Relaxed structures from a DFT study of the reaction In(CH3)3(g) → In(CH3)2* + CH3* (dissociative adsorption; In(CH3)2 goes to the As atom and CH3 to the Ga atom) at the two atoms of one dimer (bare Ga and bare As) on clean GaAs(001)-c(4×4)α

They can include metastable forms and reference structures, such as a clean host or a free molecule. Learned potentials proposed many of the starting structures, and made any amorphous part.

A slab (As35Ga27H12), relaxed in r2SCAN+rVV10 with the first 28 atoms held:
74
Lattice="11.2954 0 0 0 11.2954 0 0 0 30" pbc="T T F"
H 0.589 0.589 6
H 6.237 0.589 6
H 2.235 2.235 6
H 7.882 2.235 6
H 5.058 5.058 6
H 10.706 5.058 6
H 0.589 6.237 6
H 6.237 6.237 6
H 2.235 7.882 6
H 7.882 7.882 6
H 5.058 10.706 6
H 10.706 10.706 6
As 1.412 1.412 6.994
As 7.06 1.412 6.994
As 4.236 4.236 6.994
As 9.883 4.236 6.994
As 1.412 7.06 6.994
As 7.06 7.06 6.994
As 4.236 9.883 6.994
As 9.883 9.883 6.994
Ga 2.824 0 8.406
Ga 8.472 0 8.406
Ga 0 2.824 8.406
Ga 5.648 2.824 8.406
Ga 2.824 5.648 8.406
Ga 8.472 5.648 8.406
Ga 0 8.472 8.406
Ga 5.648 8.472 8.406
As 9.876 1.436 9.814
As 4.233 1.459 9.82
As 1.459 4.233 9.82
As 7.096 4.206 9.813
As 4.205 7.097 9.813
As 9.884 7.107 9.823
As 1.435 9.876 9.814
As 7.107 9.884 9.823
Ga 0.027 0.027 11.223
Ga 5.699 0.051 11.207
Ga 5.619 5.619 11.169
Ga 0.051 5.698 11.207
Ga 2.904 2.904 11.272
Ga 8.552 2.88 11.257
Ga 2.879 8.552 11.257
Ga 8.6 8.6 11.264
As 7.086 7.086 12.453
As 1.463 1.463 12.596
As 10.02 4.232 12.631
As 4.232 10.02 12.631
As 7.127 1.459 12.658
As 1.459 7.127 12.659
As 4.275 4.276 12.756
As 9.974 9.974 12.767
Ga 8.478 5.656 13.82
Ga 5.656 8.478 13.82
Ga 2.839 0.159 14.125
Ga 5.637 2.732 14.128
Ga 0.159 2.838 14.126
Ga 2.732 5.637 14.129
Ga 8.664 0.261 14.165
Ga 0.261 8.664 14.165
As 9.864 7.1 15.255
As 7.099 9.864 15.255
As 7.137 4.303 15.46
As 4.303 7.137 15.46
As 10.177 1.4 15.713
As 4.232 1.47 15.677
As 1.47 4.232 15.677
As 1.4 10.177 15.712
Ga 9.345 3.589 16.138
Ga 3.588 9.345 16.137
Ga 6.507 6.506 16.158
As 10.894 5.424 16.79
As 8.202 8.202 16.77
As 5.424 10.894 16.79

A slab (As35C3Ga27H21In), relaxed in r2SCAN+rVV10 with the first 28 atoms held:
87
Lattice="11.2954 0 0 0 11.2954 0 0 0 30" pbc="T T F"
H 0.589 0.589 6
H 6.237 0.589 6
H 2.235 2.235 6
H 7.882 2.235 6
H 5.058 5.058 6
H 10.706 5.058 6
H 0.589 6.237 6
H 6.237 6.237 6
H 2.235 7.882 6
H 7.882 7.882 6
H 5.058 10.706 6
H 10.706 10.706 6
As 1.412 1.412 6.994
As 7.06 1.412 6.994
As 4.236 4.236 6.994
As 9.883 4.236 6.994
As 1.412 7.06 6.994
As 7.06 7.06 6.994
As 4.236 9.883 6.994
As 9.883 9.883 6.994
Ga 2.824 0 8.406
Ga 8.472 0 8.406
Ga 0 2.824 8.406
Ga 5.648 2.824 8.406
Ga 2.824 5.648 8.406
Ga 8.472 5.648 8.406
Ga 0 8.472 8.406
Ga 5.648 8.472 8.406
As 9.874 1.438 9.815
As 4.233 1.463 9.818
As 1.459 4.232 9.817
As 7.099 4.205 9.819
As 4.209 7.09 9.814
As 9.886 7.105 9.821
As 1.428 9.88 9.816
As 7.107 9.884 9.819
Ga 0.026 0.042 11.232
Ga 5.696 0.051 11.2
Ga 5.628 5.621 11.18
Ga 0.052 5.696 11.202
Ga 2.876 8.548 11.247
Ga 2.9 2.905 11.271
Ga 8.549 2.873 11.267
Ga 8.601 8.599 11.257
As 7.085 7.108 12.461
As 1.482 1.456 12.607
As 10.019 4.233 12.639
As 4.222 10.026 12.604
As 7.133 1.443 12.672
As 1.457 7.116 12.651
As 4.288 4.256 12.756
As 9.965 9.974 12.766
Ga 8.467 5.661 13.815
Ga 5.642 8.52 13.81
Ga 2.833 0.092 14.136
Ga 5.613 2.678 14.141
Ga 0.168 2.833 14.117
Ga 2.79 5.669 14.114
Ga 0.302 8.707 14.141
Ga 8.648 0.229 14.197
As 9.823 7.173 15.227
As 7.031 9.887 15.304
As 7.097 4.313 15.444
As 4.276 7.234 15.381
As 4.205 1.416 15.686
As 10.215 1.374 15.731
As 1.513 4.234 15.655
As 1.41 10.175 15.681
Ga 9.24 3.492 16.117
Ga 6.412 6.511 16.128
As 10.857 5.394 16.618
Ga 3.428 9.187 16.67
As 8.129 8.182 16.772
As 5.36 10.874 16.877
H 2.089 7.499 17.676
C 2.713 8.18 18.283
H 2.589 4.599 18.831
H 3.441 7.61 18.859
H 2.103 8.824 18.916
H 10.65 8.768 18.895
In 0.564 6.362 18.995
C 1.885 4.802 19.637
C 10.651 8 19.667
H 1.314 3.894 19.835
H 9.627 7.671 19.839
H 2.422 5.103 20.535
H 11.064 8.409 20.589

A slab (As35C3Ga27H21In), relaxed in r2SCAN+rVV10 with the first 28 atoms held:
87
Lattice="11.2954 0 0 0 11.2954 0 0 0 30" pbc="T T F"
H 0.589 0.589 6
H 6.237 0.589 6
H 2.235 2.235 6
H 7.882 2.235 6
H 5.058 5.058 6
H 10.706 5.058 6
H 0.589 6.237 6
H 6.237 6.237 6
H 2.235 7.882 6
H 7.882 7.882 6
H 5.058 10.706 6
H 10.706 10.706 6
As 1.412 1.412 6.994
As 7.06 1.412 6.994
As 4.236 4.236 6.994
As 9.883 4.236 6.994
As 1.412 7.06 6.994
As 7.06 7.06 6.994
As 4.236 9.883 6.994
As 9.883 9.883 6.994
Ga 2.824 0 8.406
Ga 8.472 0 8.406
Ga 0 2.824 8.406
Ga 5.648 2.824 8.406
Ga 2.824 5.648 8.406
Ga 8.472 5.648 8.406
Ga 0 8.472 8.406
Ga 5.648 8.472 8.406
As 9.874 1.438 9.815
As 4.233 1.463 9.818
As 1.459 4.233 9.818
As 7.099 4.205 9.819
As 4.209 7.09 9.814
As 9.885 7.105 9.821
As 1.428 9.881 9.816
As 7.107 9.884 9.819
Ga 0.026 0.042 11.232
Ga 5.696 0.051 11.2
Ga 5.628 5.621 11.18
Ga 0.052 5.696 11.202
Ga 2.876 8.549 11.247
Ga 2.9 2.906 11.271
Ga 8.549 2.873 11.267
Ga 8.601 8.599 11.257
As 7.084 7.108 12.462
As 1.482 1.457 12.606
As 10.02 4.234 12.638
As 4.223 10.027 12.604
As 7.133 1.443 12.672
As 1.456 7.117 12.651
As 4.288 4.256 12.757
As 9.965 9.974 12.767
Ga 8.467 5.661 13.815
Ga 5.64 8.521 13.811
Ga 2.834 0.094 14.136
Ga 5.612 2.677 14.142
Ga 0.167 2.833 14.117
Ga 2.79 5.67 14.114
Ga 0.302 8.707 14.141
Ga 8.647 0.229 14.197
As 9.824 7.173 15.227
As 7.03 9.887 15.305
As 7.096 4.315 15.443
As 4.274 7.236 15.382
As 4.204 1.418 15.688
As 10.213 1.375 15.73
As 1.513 4.234 15.654
As 1.411 10.178 15.679
Ga 9.238 3.493 16.117
Ga 6.41 6.512 16.126
As 10.858 5.394 16.618
Ga 3.425 9.187 16.673
As 8.128 8.182 16.771
As 5.358 10.874 16.878
H 2.093 7.492 17.69
C 2.713 8.183 18.288
H 2.568 4.577 18.86
H 3.443 7.622 18.871
H 2.097 8.827 18.916
H 10.65 8.763 18.869
In 0.552 6.356 19.003
C 1.865 4.796 19.662
C 10.652 8.01 19.656
H 9.626 7.691 19.839
H 1.288 3.896 19.874
H 2.402 5.106 20.557
H 11.073 8.434 20.567

A slab (As35C3Ga27H21In), relaxed in r2SCAN+rVV10 with the first 28 atoms held:
87
Lattice="11.2954 0 0 0 11.2954 0 0 0 30" pbc="T T F"
H 0.589 0.589 6
H 6.237 0.589 6
H 2.235 2.235 6
H 7.882 2.235 6
H 5.058 5.058 6
H 10.706 5.058 6
H 0.589 6.237 6
H 6.237 6.237 6
H 2.235 7.882 6
H 7.882 7.882 6
H 5.058 10.706 6
H 10.706 10.706 6
As 1.412 1.412 6.994
As 7.06 1.412 6.994
As 4.236 4.236 6.994
As 9.883 4.236 6.994
As 1.412 7.06 6.994
As 7.06 7.06 6.994
As 4.236 9.883 6.994
As 9.883 9.883 6.994
Ga 2.824 0 8.406
Ga 8.472 0 8.406
Ga 0 2.824 8.406
Ga 5.648 2.824 8.406
Ga 2.824 5.648 8.406
Ga 8.472 5.648 8.406
Ga 0 8.472 8.406
Ga 5.648 8.472 8.406
As 9.876 1.435 9.812
As 4.234 1.459 9.82
As 1.46 4.233 9.821
As 7.095 4.208 9.813
As 4.208 7.096 9.812
As 9.883 7.108 9.823
As 1.435 9.876 9.813
As 7.106 9.884 9.824
Ga 0.026 0.027 11.222
Ga 5.697 0.051 11.209
Ga 5.62 5.621 11.174
Ga 0.05 5.699 11.206
Ga 2.906 2.904 11.274
Ga 8.551 2.88 11.252
Ga 2.882 8.552 11.252
Ga 8.599 8.599 11.267
As 7.086 7.088 12.463
As 1.462 1.462 12.594
As 10.018 4.23 12.626
As 4.227 10.021 12.63
As 7.127 1.463 12.657
As 1.465 7.126 12.653
As 4.277 4.277 12.759
As 9.973 9.974 12.769
Ga 8.476 5.647 13.823
Ga 5.648 8.481 13.823
Ga 2.832 0.155 14.127
Ga 5.637 2.733 14.131
Ga 0.153 2.838 14.12
Ga 2.73 5.635 14.131
Ga 8.668 0.272 14.163
Ga 0.272 8.667 14.157
As 9.896 7.08 15.235
As 7.084 9.89 15.246
As 7.146 4.292 15.47
As 4.293 7.146 15.462
As 10.186 1.397 15.711
As 4.225 1.472 15.671
As 1.469 4.225 15.672
As 1.392 10.177 15.718
Ga 9.358 3.582 16.162
Ga 6.475 6.478 16.174
Ga 3.58 9.352 16.162
As 8.195 8.178 16.682
As 10.909 5.423 16.804
As 5.414 10.909 16.801
H 8.065 0.24 18.356
H 9.771 0.046 18.811
H 5.693 8.693 19.027
C 8.743 11.155 19.122
H 10.949 7.928 19.347
In 8.424 9.029 19.481
H 6.386 7.145 19.565
C 6.395 8.227 19.722
H 8.553 0.415 20.043
C 10.12 7.782 20.043
H 9.859 6.724 20.061
H 6.031 8.417 20.734
H 10.465 8.068 21.039
